Relaxed structures from a DFT study of O on S's site in free-standing monolayer 2H-MoS2

They can include metastable forms and reference structures, such as a clean host or a free molecule. Learned potentials proposed many of the starting structures, and made any amorphous part.

A slab (Mo36OS71), relaxed in rev-vdW-DF2:
108
Lattice="19.0201 0 0 -9.5101 16.4719 0 0 0 19" pbc="T T F"
S 0.001 1.83 7.83
S 3.17 1.843 7.977
S 6.339 1.835 8.018
S 9.51 1.834 8.028
S 12.682 1.835 8.017
S 15.852 1.843 7.975
S -1.595 4.569 7.976
S 1.595 4.568 7.977
S 4.761 4.579 8.014
S 7.926 4.577 8.031
S 11.093 4.577 8.03
S 14.259 4.579 8.012
S -3.174 7.317 8.017
S -0.001 7.325 8.001
S 3.173 7.317 8.018
S 6.342 7.321 8.031
S 9.509 7.321 8.036
S 12.677 7.322 8.03
S -4.759 10.065 8.028
S -1.588 10.066 8.022
S 1.586 10.066 8.022
S 4.758 10.064 8.028
S 7.925 10.064 8.031
S 11.094 10.065 8.031
S -6.345 12.811 8.019
S -3.172 12.81 8.022
S -0.001 12.811 8.023
S 3.171 12.81 8.021
S 6.345 12.811 8.017
S 9.51 12.805 8.013
S -7.936 15.552 7.978
S -4.752 15.555 8.002
S -1.585 15.558 8.022
S 1.584 15.558 8.021
S 4.752 15.555 8.001
S 7.937 15.552 7.976
Mo 3.154 0.01 9.546
Mo 15.867 0.01 9.544
Mo 0.001 0.075 9.496
Mo -1.52 2.708 9.494
Mo 1.521 2.708 9.496
Mo -0.001 5.472 9.545
Mo 6.331 0.003 9.582
Mo 9.51 0.001 9.591
Mo 12.689 0.003 9.58
Mo 4.737 2.747 9.574
Mo 7.92 2.745 9.595
Mo 11.101 2.745 9.594
Mo 14.284 2.747 9.572
Mo 3.162 5.474 9.573
Mo 6.336 5.488 9.595
Mo 9.51 5.49 9.602
Mo 12.684 5.488 9.594
Mo 15.858 5.474 9.572
Mo -4.753 8.231 9.594
Mo -1.584 8.226 9.581
Mo 1.583 8.227 9.581
Mo 4.752 8.231 9.595
Mo 7.924 8.237 9.602
Mo 11.095 8.237 9.602
Mo -6.343 10.986 9.595
Mo -3.172 10.98 9.592
Mo -0.001 10.978 9.589
Mo 3.171 10.981 9.591
Mo 6.342 10.986 9.594
Mo 9.509 10.986 9.595
Mo -4.763 13.733 9.582
Mo -1.588 13.728 9.59
Mo 1.587 13.728 9.589
Mo 4.762 13.733 9.581
Mo 7.936 13.743 9.573
Mo 11.084 13.742 9.574
O 0.001 1.83 10.58
S 3.097 1.836 11.109
S 12.705 1.831 11.149
S 15.924 1.835 11.107
S -1.553 4.51 11.107
S 1.551 4.509 11.108
S 14.283 4.565 11.149
S -0.001 7.289 11.136
S -7.966 15.619 11.108
S -4.782 15.573 11.137
S 4.783 15.573 11.135
S 7.966 15.619 11.108
S 6.316 1.831 11.152
S 9.511 1.83 11.16
S 4.737 4.566 11.151
S 7.919 4.572 11.166
S 11.101 4.572 11.165
S -3.159 7.299 11.15
S 3.158 7.3 11.151
S 6.334 7.318 11.166
S 9.51 7.321 11.17
S 12.686 7.317 11.165
S -4.755 10.066 11.161
S -1.585 10.056 11.154
S 1.584 10.057 11.154
S 4.754 10.067 11.161
S 7.924 10.073 11.166
S 11.094 10.073 11.166
S -6.353 12.832 11.151
S -3.178 12.817 11.154
S 0 12.811 11.156
S 3.178 12.817 11.153
S 6.352 12.833 11.15
S 9.509 12.833 11.151
S -1.593 15.561 11.154
S 1.594 15.561 11.153

A slab (Mo81OS161), relaxed in r2SCAN+rVV10:
243
Lattice="28.5506 0 0 -14.2753 24.7256 0 0 0 19" pbc="T T F"
S 0 1.831 7.826
S 3.17 1.844 7.979
S 6.341 1.836 8.028
S 9.514 1.834 8.049
S 19.036 1.834 8.049
S 22.209 1.836 8.027
S 25.381 1.844 7.979
S -1.596 4.571 7.979
S 1.596 4.571 7.979
S 4.763 4.582 8.021
S 7.931 4.58 8.046
S 20.619 4.58 8.045
S 23.787 4.582 8.021
S -3.174 7.321 8.028
S 0 7.329 8.01
S 3.174 7.321 8.028
S 6.346 7.326 8.046
S 22.205 7.326 8.045
S -4.759 10.07 8.049
S -1.587 10.073 8.039
S 1.587 10.073 8.039
S 4.759 10.07 8.049
S 0 12.82 8.05
S -9.52 18.316 8.049
S 9.52 18.316 8.049
S 12.69 18.314 8.045
S 15.861 18.314 8.046
S -11.108 21.063 8.028
S -7.932 21.062 8.039
S -4.759 21.063 8.05
S 4.759 21.063 8.05
S 7.932 21.062 8.039
S 11.108 21.063 8.028
S 14.275 21.057 8.021
S -12.701 23.806 7.979
S -9.514 23.808 8.01
S -6.345 23.811 8.039
S 6.344 23.811 8.039
S 9.514 23.808 8.01
S 12.701 23.805 7.979
S 12.688 1.833 8.057
S 15.862 1.833 8.057
S 11.103 4.58 8.057
S 14.275 4.58 8.06
S 17.448 4.58 8.056
S 9.517 7.326 8.057
S 12.689 7.326 8.061
S 15.861 7.326 8.061
S 19.034 7.326 8.056
S 7.931 10.073 8.057
S 11.103 10.073 8.062
S 14.275 10.073 8.063
S 17.447 10.073 8.061
S 20.619 10.073 8.056
S -6.345 12.819 8.057
S -3.173 12.82 8.052
S 3.173 12.82 8.052
S 6.345 12.819 8.057
S 9.517 12.82 8.06
S 12.689 12.821 8.061
S 15.861 12.821 8.061
S 19.033 12.82 8.06
S -7.932 15.568 8.057
S -4.76 15.567 8.056
S -1.587 15.568 8.055
S 1.587 15.568 8.055
S 4.759 15.567 8.056
S 7.932 15.568 8.057
S 11.104 15.568 8.057
S 14.275 15.568 8.057
S 17.447 15.568 8.057
S -6.346 18.315 8.052
S -3.173 18.315 8.055
S 0 18.315 8.056
S 3.173 18.315 8.055
S 6.346 18.315 8.052
S -1.586 21.063 8.055
S 1.586 21.063 8.055
S -3.173 23.811 8.052
S 0 23.811 8.056
S 3.173 23.811 8.052
Mo 3.152 0.012 9.538
Mo 25.398 0.012 9.537
Mo 0 0.079 9.483
Mo -1.518 2.708 9.482
Mo 1.518 2.708 9.483
Mo 0 5.471 9.538
Mo 6.33 0.005 9.581
Mo 9.51 0.002 9.602
Mo 12.687 0.001 9.611
Mo 15.864 0.001 9.611
Mo 19.041 0.002 9.602
Mo 22.22 0.005 9.581
Mo 4.735 2.748 9.568
Mo 7.918 2.747 9.597
Mo 11.098 2.747 9.61
Mo 14.275 2.747 9.614
Mo 17.453 2.747 9.61
Mo 20.632 2.747 9.597
Mo 23.816 2.748 9.567
Mo -3.161 5.474 9.567
Mo 3.161 5.474 9.568
Mo 6.337 5.49 9.595
Mo 9.512 5.493 9.609
Mo 12.687 5.494 9.615
Mo 15.863 5.494 9.615
Mo 19.039 5.493 9.609
Mo 22.214 5.49 9.594
Mo -4.752 8.231 9.597
Mo -1.583 8.227 9.581
Mo 1.583 8.227 9.581
Mo 4.752 8.231 9.597
Mo 7.926 8.239 9.609
Mo 11.101 8.241 9.616
Mo 14.275 8.241 9.618
Mo 17.45 8.241 9.616
Mo 20.624 8.239 9.609
Mo -6.342 10.985 9.61
Mo -3.17 10.982 9.602
Mo 0 10.981 9.597
Mo 3.17 10.982 9.602
Mo 6.342 10.985 9.61
Mo 9.515 10.988 9.615
Mo 12.689 10.989 9.618
Mo 15.862 10.989 9.618
Mo 19.035 10.988 9.615
Mo -7.931 13.737 9.614
Mo -4.758 13.734 9.611
Mo -1.586 13.733 9.608
Mo 1.586 13.733 9.608
Mo 4.758 13.734 9.611
Mo 7.931 13.737 9.614
Mo 11.103 13.738 9.615
Mo 14.275 13.739 9.616
Mo 17.448 13.738 9.615
Mo -9.519 16.488 9.61
Mo -6.346 16.485 9.611
Mo -3.173 16.483 9.611
Mo 0 16.483 9.611
Mo 3.173 16.483 9.611
Mo 6.346 16.485 9.611
Mo 9.519 16.488 9.61
Mo 12.69 16.489 9.609
Mo 15.861 16.489 9.609
Mo -11.109 19.242 9.597
Mo -7.936 19.236 9.602
Mo -4.762 19.233 9.608
Mo -1.587 19.232 9.611
Mo 1.587 19.232 9.611
Mo 4.762 19.233 9.608
Mo 7.936 19.236 9.602
Mo 11.109 19.242 9.597
Mo 14.275 19.24 9.594
Mo -12.702 21.998 9.568
Mo -9.528 21.988 9.581
Mo -6.352 21.982 9.598
Mo -3.176 21.98 9.608
Mo 0 21.979 9.611
Mo 3.176 21.98 9.608
Mo 6.352 21.982 9.597
Mo 9.528 21.988 9.581
Mo 12.702 21.998 9.568
O 0 1.832 10.556
S 3.091 1.836 11.088
S 6.31 1.833 11.138
S 22.24 1.833 11.137
S 25.46 1.836 11.088
S -1.55 4.506 11.088
S 1.549 4.506 11.088
S 4.734 4.565 11.134
S 23.816 4.565 11.134
S -3.156 7.296 11.137
S 0 7.286 11.121
S 3.156 7.296 11.138
S -1.582 10.053 11.148
S 1.582 10.053 11.148
S -11.121 21.092 11.138
S -7.947 21.076 11.148
S 7.947 21.076 11.148
S 11.121 21.092 11.137
S 14.275 21.091 11.134
S -9.552 23.83 11.121
S -6.365 23.817 11.148
S 6.365 23.817 11.148
S 9.552 23.83 11.121
S -12.734 23.878 11.088
S 12.734 23.878 11.088
S 9.502 1.832 11.158
S 12.685 1.831 11.167
S 15.866 1.831 11.167
S 19.049 1.832 11.158
S 7.916 4.574 11.157
S 11.096 4.576 11.167
S 14.275 4.577 11.17
S 17.454 4.577 11.167
S 20.634 4.574 11.156
S 6.333 7.316 11.157
S 9.51 7.322 11.167
S 12.687 7.324 11.172
S 15.864 7.324 11.172
S 19.041 7.322 11.167
S 22.218 7.316 11.156
S -4.751 10.06 11.158
S 4.751 10.06 11.158
S 7.925 10.069 11.167
S 11.1 10.072 11.172
S 14.275 10.073 11.174
S 17.45 10.072 11.172
S 20.625 10.069 11.167
S -6.342 12.817 11.167
S -3.17 12.812 11.162
S 0 12.81 11.16
S 3.17 12.812 11.162
S 6.342 12.817 11.167
S 9.515 12.822 11.17
S 12.689 12.824 11.172
S 15.862 12.824 11.172
S 19.035 12.821 11.17
S -7.933 15.572 11.167
S -4.76 15.567 11.166
S -1.586 15.564 11.165
S 1.586 15.564 11.165
S 4.759 15.567 11.166
S 7.933 15.572 11.167
S 11.104 15.575 11.167
S 14.275 15.576 11.167
S 17.446 15.575 11.167
S -9.525 18.329 11.158
S -6.351 18.322 11.162
S -3.176 18.317 11.165
S 0 18.315 11.166
S 3.176 18.317 11.165
S 6.351 18.322 11.162
S 9.525 18.329 11.158
S 12.692 18.33 11.157
S 15.859 18.331 11.157
S -4.768 21.068 11.16
S -1.589 21.065 11.165
S 1.589 21.065 11.165
S 4.768 21.068 11.16
S -3.181 23.812 11.162
S 0 23.811 11.166
S 3.181 23.812 11.162
